Relaxed structures from a DFT study of the gas-phase oxidative addition Pt(CH3)2(CO) + NH3 → PtH(CH3)2(NH2)(CO)

They can include metastable forms and fragments. Learned potentials proposed many of the starting structures.

A free molecule (3 C, 9 H, 1 N, 1 O and 1 Pt atoms, singlet), relaxed in ωB97X-D3(BJ):
15
pbc="F F F"
Pt 0.249 -0.119 0.377
C -0.572 1.589 -0.424
H -0.045 2.479 -0.048
H -0.454 1.55 -1.52
H -1.643 1.698 -0.198
C -1.291 -1.19 -0.539
H -1.571 -2.122 -0.028
H -0.868 -1.436 -1.527
H -2.197 -0.586 -0.682
C 1.011 -1.763 1.188
O 1.398 -2.708 1.675
H -1.008 -0.221 1.265
N 2.003 0.747 0.158
H 2.891 0.381 0.465
H 2.097 1.699 -0.16

The reactants' complex (3 C, 9 H, 1 N, 1 O and 1 Pt atoms, singlet), relaxed in ωB97X-D3(BJ):
15
pbc="F F F"
Pt -0.094 0.007 0.396
C 0.296 2.019 0.418
H 1.346 2.184 0.126
H 0.13 2.511 1.389
H -0.343 2.517 -0.331
C 0.393 0.047 -1.622
H -0.493 -0.224 -2.229
H 0.751 1.019 -1.992
H 1.183 -0.697 -1.845
C -0.524 0.074 2.247
O -0.766 0.179 3.358
N -0.436 -2.145 0.077
H 0.278 -2.707 0.53
H -1.342 -2.468 0.401
H -0.379 -2.316 -0.922
